Relaxed structures from a DFT study of pyridine adsorbed on amorphous InGaZnO4 with 6.9 OH per nm²

They can include metastable forms and reference structures, such as a clean host or a free molecule. Learned potentials proposed many of the starting structures, and made any amorphous part.

A slab (C5Ga12H19In12NO55Zn12), relaxed in r2SCAN+rVV10 with the first 49 atoms held:
116
Lattice="10.829 0 0 0.3179 10.7511 0 0 0 33" pbc="T T F"
H 6.159 1.301 5.038
H 9.985 6.903 5
O 6.706 1.677 5.732
H 1.831 8.44 5.737
O 10.09 6.826 5.95
H 6.772 5.285 6.134
O 8.868 9.608 6.05
O 2.513 8.651 6.381
H 3.297 10.146 6.561
Zn 3.717 7.121 6.902
Zn 6.086 3.032 7.03
O 6.423 4.947 6.963
O 2.601 5.678 7.016
In 7.698 0.346 7.124
Zn 0.766 6.134 7.088
Ga 9.493 8.29 7.071
O 3.888 10.652 7.162
O 5.386 7.717 7.442
O 4.489 2.702 8.114
O 0.259 7.92 8.051
O 1.716 3.176 8.243
Zn 1.709 9.127 8.236
Ga 4.83 9.322 8.173
O 7.258 2.042 8.269
In 2.622 1.39 8.402
H 9.552 5.044 8.396
O 10.501 5.272 8.447
O 8.415 7.617 8.45
O 6.345 10.305 8.376
In 3.377 4.463 8.578
In 6.727 6.307 8.645
O 9.246 10.389 8.787
O 0.994 0.127 8.881
O 3.435 8.629 9.243
In 5.629 1.426 9.6
O 8.09 4.944 9.619
O 4.987 5.459 9.582
Ga 10.218 0.599 9.681
O 9.913 2.411 9.734
Zn 8.079 2.971 9.749
In 10.23 7.105 9.838
In 7.68 9.351 9.783
In 0.573 3.853 9.89
O 3.678 0.929 10.12
O 2.184 5.177 10.183
Zn 4.381 7.154 10.381
O 6.287 7.765 10.385
O 6.467 2.804 10.964
Zn 2.419 8.977 10.968
O 0.569 8.54 10.79
O 6.591 0.082 10.991
O 1.514 2.365 11.226
O 10.419 5.548 11.214
Zn 5.692 4.584 11.286
Ga 8.695 4.992 11.425
O 8.775 8.307 11.426
O 9.965 0.331 11.528
Ga 2.901 1.228 11.859
O 3.282 7.336 11.891
Ga 7.129 7.552 12.077
Ga 10.298 9.31 12.062
O 8.909 3.322 12.189
O 7.198 5.726 12.214
In 2.289 5.425 12.279
O 3.068 10.148 12.281
In 10.71 2.116 12.545
In 6.528 1.29 12.61
O 4.256 4.643 12.63
O 4.422 1.69 12.898
Zn 4.112 8.595 13.127
O 6.008 8.499 13.165
O 1.576 1.294 13.644
O 0.907 4.086 13.565
O 11.022 9.314 13.701
Ga 4.711 3.295 13.754
O 1.48 6.531 13.913
O 6.578 3.02 13.98
Ga 8.383 3.463 13.982
Zn 1.891 10.174 13.955
O 7.251 0.138 14.213
H 1.887 7.329 14.293
O 9.641 2.167 14.463
O 8.35 8.05 14.521
O 9.099 5.029 14.564
Ga 6.94 9.217 14.587
Ga 0.201 5.455 14.777
O 3.038 8.792 14.76
In 1.444 2.671 15.156
O 3.605 3.305 15.277
Zn 10.221 8.611 15.269
Zn 8.704 0.74 15.367
Ga 8.482 6.494 15.529
H 3.634 8.962 15.502
H 3.57 4.182 15.681
O 10.292 6.803 15.932
O 5.819 9.04 16.028
H 5.851 1.467 16.229
O 1.03 4.478 16.218
O 10.016 10.191 16.37
O 1.015 1.296 16.637
O 7.071 6.215 16.601
H 6.52 7.012 16.578
H 10.852 10.656 16.573
N 7.774 1.91 16.812
H 6.074 9.595 16.77
C 6.451 2.085 16.889
H 0.569 4.556 17.057
H 1.667 1.254 17.342
H 9.642 2.466 17.476
C 8.578 2.664 17.578
C 5.878 3.023 17.732
H 4.803 3.137 17.748
C 8.082 3.636 18.428
C 6.708 3.826 18.498
H 8.76 4.248 19.008
H 6.296 4.603 19.129

A slab (C5Ga12H19In12NO55Zn12), relaxed in r2SCAN+rVV10 with the first 49 atoms held:
116
Lattice="10.829 0 0 0.3179 10.7511 0 0 0 33" pbc="T T F"
H 6.159 1.301 5.038
H 9.985 6.903 5
O 6.706 1.677 5.732
H 1.831 8.44 5.737
O 10.09 6.826 5.95
H 6.772 5.285 6.134
O 8.868 9.608 6.05
O 2.513 8.651 6.381
H 3.297 10.146 6.561
Zn 3.717 7.121 6.902
Zn 6.086 3.032 7.03
O 6.423 4.947 6.963
O 2.601 5.678 7.016
In 7.698 0.346 7.124
Zn 0.766 6.134 7.088
Ga 9.493 8.29 7.071
O 3.888 10.652 7.162
O 5.386 7.717 7.442
O 4.489 2.702 8.114
O 0.259 7.92 8.051
O 1.716 3.176 8.243
Zn 1.709 9.127 8.236
Ga 4.83 9.322 8.173
O 7.258 2.042 8.269
In 2.622 1.39 8.402
H 9.552 5.044 8.396
O 10.501 5.272 8.447
O 8.415 7.617 8.45
O 6.345 10.305 8.376
In 3.377 4.463 8.578
In 6.727 6.307 8.645
O 9.246 10.389 8.787
O 0.994 0.127 8.881
O 3.435 8.629 9.243
In 5.629 1.426 9.6
O 8.09 4.944 9.619
O 4.987 5.459 9.582
Ga 10.218 0.599 9.681
O 9.913 2.411 9.734
Zn 8.079 2.971 9.749
In 10.23 7.105 9.838
In 7.68 9.351 9.783
In 0.573 3.853 9.89
O 3.678 0.929 10.12
O 2.184 5.177 10.183
Zn 4.381 7.154 10.381
O 6.287 7.765 10.385
O 6.467 2.804 10.964
Zn 2.419 8.977 10.968
O 0.578 8.483 10.888
O 6.59 0.08 10.967
O 1.54 2.359 11.105
O 10.376 5.507 11.211
Zn 5.688 4.589 11.297
O 8.783 8.324 11.418
O 9.976 0.335 11.521
Ga 8.667 4.916 11.487
Ga 2.906 1.193 11.857
O 3.323 7.326 11.917
Ga 7.143 7.554 12.089
Ga 10.289 9.329 12.076
O 7.181 5.726 12.219
O 8.87 3.249 12.312
In 2.317 5.44 12.266
O 3.07 10.1 12.316
In 10.749 2.191 12.421
In 6.601 1.314 12.56
O 4.254 4.604 12.644
O 4.47 1.622 12.861
Zn 4.151 8.635 13.13
O 6.051 8.519 13.221
O 1.659 1.339 13.427
O 1.001 4.09 13.513
Ga 4.707 3.218 13.729
O 1.329 6.638 13.803
O 10.872 9.613 13.81
O 7.544 0.087 13.99
O 6.572 2.974 13.952
Zn 1.942 10.296 14.141
Ga 8.414 3.289 14.218
H 1.885 7.305 14.259
O 8.457 7.926 14.314
O 9.909 2.108 14.466
O 9.168 4.948 14.488
Ga 7.15 9.234 14.536
Zn 9.346 0.309 14.698
Ga 0.241 5.379 14.712
O 2.964 8.704 14.735
In 1.457 2.548 15.065
Zn 10.336 8.425 15.224
O 3.602 3.192 15.255
Ga 8.515 6.424 15.372
H 3.394 8.818 15.588
H 3.545 4.055 15.681
H 6.598 1.466 15.828
O 10.312 6.683 15.943
O 1.427 0.669 16.011
O 1.055 4.333 16.147
O 6.525 9.341 16.234
N 7.984 2.898 16.345
O 9.892 10.016 16.342
H 0.66 0.43 16.548
O 7.086 6.354 16.468
H 6.43 8.438 16.569
C 7.152 1.892 16.653
H 6.832 5.461 16.713
H 9.08 9.906 16.85
H 9.358 4.269 17.029
H 0.746 4.486 17.043
C 8.701 3.459 17.327
C 7.021 1.402 17.943
H 6.357 0.566 18.114
C 8.611 3.046 18.645
C 7.761 1.991 18.957
H 9.199 3.542 19.406
H 7.681 1.636 19.978

A slab (C5Ga12H19In12NO55Zn12), relaxed in r2SCAN+rVV10 with the first 49 atoms held:
116
Lattice="10.829 0 0 0.3179 10.7511 0 0 0 33" pbc="T T F"
H 6.159 1.301 5.038
H 9.985 6.903 5
O 6.706 1.677 5.732
H 1.831 8.44 5.737
O 10.09 6.826 5.95
H 6.772 5.285 6.134
O 8.868 9.608 6.05
O 2.513 8.651 6.381
H 3.297 10.146 6.561
Zn 3.717 7.121 6.902
Zn 6.086 3.032 7.03
O 6.423 4.947 6.963
O 2.601 5.678 7.016
In 7.698 0.346 7.124
Zn 0.766 6.134 7.088
Ga 9.493 8.29 7.071
O 3.888 10.652 7.162
O 5.386 7.717 7.442
O 4.489 2.702 8.114
O 0.259 7.92 8.051
O 1.716 3.176 8.243
Zn 1.709 9.127 8.236
Ga 4.83 9.322 8.173
O 7.258 2.042 8.269
In 2.622 1.39 8.402
H 9.552 5.044 8.396
O 10.501 5.272 8.447
O 8.415 7.617 8.45
O 6.345 10.305 8.376
In 3.377 4.463 8.578
In 6.727 6.307 8.645
O 9.246 10.389 8.787
O 0.994 0.127 8.881
O 3.435 8.629 9.243
In 5.629 1.426 9.6
O 8.09 4.944 9.619
O 4.987 5.459 9.582
Ga 10.218 0.599 9.681
O 9.913 2.411 9.734
Zn 8.079 2.971 9.749
In 10.23 7.105 9.838
In 7.68 9.351 9.783
In 0.573 3.853 9.89
O 3.678 0.929 10.12
O 2.184 5.177 10.183
Zn 4.381 7.154 10.381
O 6.287 7.765 10.385
O 6.467 2.804 10.964
Zn 2.419 8.977 10.968
O 0.575 8.49 10.885
O 6.599 0.083 10.97
O 1.54 2.358 11.104
O 10.375 5.506 11.207
Zn 5.683 4.586 11.298
O 8.78 8.323 11.434
O 9.973 0.338 11.523
Ga 8.668 4.912 11.492
Ga 2.912 1.195 11.862
O 3.322 7.321 11.914
Ga 7.135 7.544 12.072
Ga 10.291 9.332 12.081
O 7.178 5.722 12.216
O 8.87 3.251 12.324
In 2.318 5.429 12.267
O 3.074 10.097 12.321
In 10.751 2.197 12.427
In 6.621 1.325 12.56
O 4.255 4.595 12.65
O 4.481 1.62 12.863
Zn 4.152 8.624 13.123
O 6.055 8.512 13.205
O 1.664 1.341 13.425
O 1.006 4.089 13.512
Ga 4.725 3.216 13.74
O 1.305 6.643 13.772
O 10.867 9.618 13.816
O 7.534 0.099 14.02
O 6.587 2.968 13.96
Zn 1.943 10.301 14.144
Ga 8.425 3.316 14.245
H 1.862 7.316 14.218
O 8.454 7.972 14.425
O 9.916 2.115 14.473
O 9.168 4.989 14.474
Ga 7.127 9.241 14.527
Zn 9.345 0.318 14.704
Ga 0.239 5.386 14.706
O 2.945 8.681 14.713
In 1.468 2.553 15.066
Zn 10.346 8.432 15.246
O 3.621 3.148 15.264
Ga 8.52 6.429 15.438
H 3.322 8.691 15.596
H 3.644 3.961 15.781
H 6.687 1.49 15.873
O 1.475 0.666 16.011
O 10.339 6.687 15.959
O 1.049 4.33 16.142
O 6.35 9.218 16.179
H 5.667 9.887 16.282
N 8.018 2.977 16.357
O 9.991 10.056 16.356
H 0.693 0.411 16.521
O 7.144 6.159 16.553
C 7.188 1.981 16.697
H 6.667 6.995 16.657
H 9.321 4.431 17.01
H 0.716 4.466 17.032
H 9.254 9.975 16.969
C 8.667 3.628 17.326
C 6.997 1.592 18.012
H 6.332 0.767 18.232
C 8.517 3.315 18.666
C 7.671 2.273 19.017
H 9.05 3.887 19.413
H 7.537 1.998 20.056

A slab (C5Ga12H19In12NO55Zn12), relaxed in r2SCAN+rVV10 with the first 49 atoms held:
116
Lattice="10.829 0 0 0.3179 10.7511 0 0 0 33" pbc="T T F"
H 6.159 1.301 5.038
H 9.985 6.903 5
O 6.706 1.677 5.732
H 1.831 8.44 5.737
O 10.09 6.826 5.95
H 6.772 5.285 6.134
O 8.868 9.608 6.05
O 2.513 8.651 6.381
H 3.297 10.146 6.561
Zn 3.717 7.121 6.902
Zn 6.086 3.032 7.03
O 6.423 4.947 6.963
O 2.601 5.678 7.016
In 7.698 0.346 7.124
Zn 0.766 6.134 7.088
Ga 9.493 8.29 7.071
O 3.888 10.652 7.162
O 5.386 7.717 7.442
O 4.489 2.702 8.114
O 0.259 7.92 8.051
O 1.716 3.176 8.243
Zn 1.709 9.127 8.236
Ga 4.83 9.322 8.173
O 7.258 2.042 8.269
In 2.622 1.39 8.402
H 9.552 5.044 8.396
O 10.501 5.272 8.447
O 8.415 7.617 8.45
O 6.345 10.305 8.376
In 3.377 4.463 8.578
In 6.727 6.307 8.645
O 9.246 10.389 8.787
O 0.994 0.127 8.881
O 3.435 8.629 9.243
In 5.629 1.426 9.6
O 8.09 4.944 9.619
O 4.987 5.459 9.582
Ga 10.218 0.599 9.681
O 9.913 2.411 9.734
Zn 8.079 2.971 9.749
In 10.23 7.105 9.838
In 7.68 9.351 9.783
In 0.573 3.853 9.89
O 3.678 0.929 10.12
O 2.184 5.177 10.183
Zn 4.381 7.154 10.381
O 6.287 7.765 10.385
O 6.467 2.804 10.964
Zn 2.419 8.977 10.968
O 0.568 8.502 10.881
O 6.587 0.076 10.973
O 1.533 2.359 11.124
O 10.402 5.541 11.215
Zn 5.671 4.572 11.29
Ga 8.68 4.978 11.433
O 8.772 8.322 11.434
O 9.963 0.347 11.521
Ga 2.893 1.194 11.86
O 3.294 7.317 11.902
Ga 7.128 7.54 12.081
Ga 10.283 9.343 12.076
O 8.914 3.306 12.196
O 7.183 5.713 12.213
In 2.297 5.43 12.277
O 3.047 10.108 12.327
In 10.757 2.176 12.469
In 6.53 1.259 12.599
O 4.243 4.597 12.642
O 4.447 1.652 12.868
Zn 4.098 8.608 13.145
O 6 8.473 13.183
O 1.642 1.343 13.464
O 0.965 4.046 13.539
Ga 4.717 3.249 13.761
O 10.83 9.636 13.817
O 1.339 6.555 13.859
O 6.588 2.945 14.002
Ga 8.392 3.345 13.996
O 7.407 0.038 14.079
Zn 1.914 10.304 14.185
H 1.872 7.247 14.302
O 9.707 2.09 14.425
O 8.397 7.912 14.403
Ga 7.039 9.159 14.546
O 9.097 4.92 14.572
Zn 9.214 0.3 14.747
O 2.921 8.689 14.738
Ga 0.19 5.312 14.765
In 1.627 2.59 15.095
Zn 10.321 8.407 15.193
O 3.669 3.242 15.301
Ga 8.499 6.41 15.491
H 3.404 8.763 15.569
O 10.324 6.682 15.934
O 1.526 0.696 16.035
H 4.192 2.894 16.093
O 6.101 9.019 16.102
O 0.731 4.139 16.223
O 9.953 10.007 16.347
H 0.75 0.483 16.569
H 6.302 4.196 16.634
O 7.133 6.215 16.628
H 6.108 9.851 16.583
H 6.649 7.054 16.678
H 1.173 4.569 16.96
H 9.251 9.889 16.992
C 6.452 3.214 17.071
N 5.381 2.419 17.164
H 8.55 3.512 17.416
C 7.711 2.834 17.522
C 5.523 1.222 17.741
H 4.623 0.617 17.808
C 7.857 1.585 18.106
C 6.739 0.766 18.233
H 8.825 1.255 18.466
H 7.119 10.545 18.708
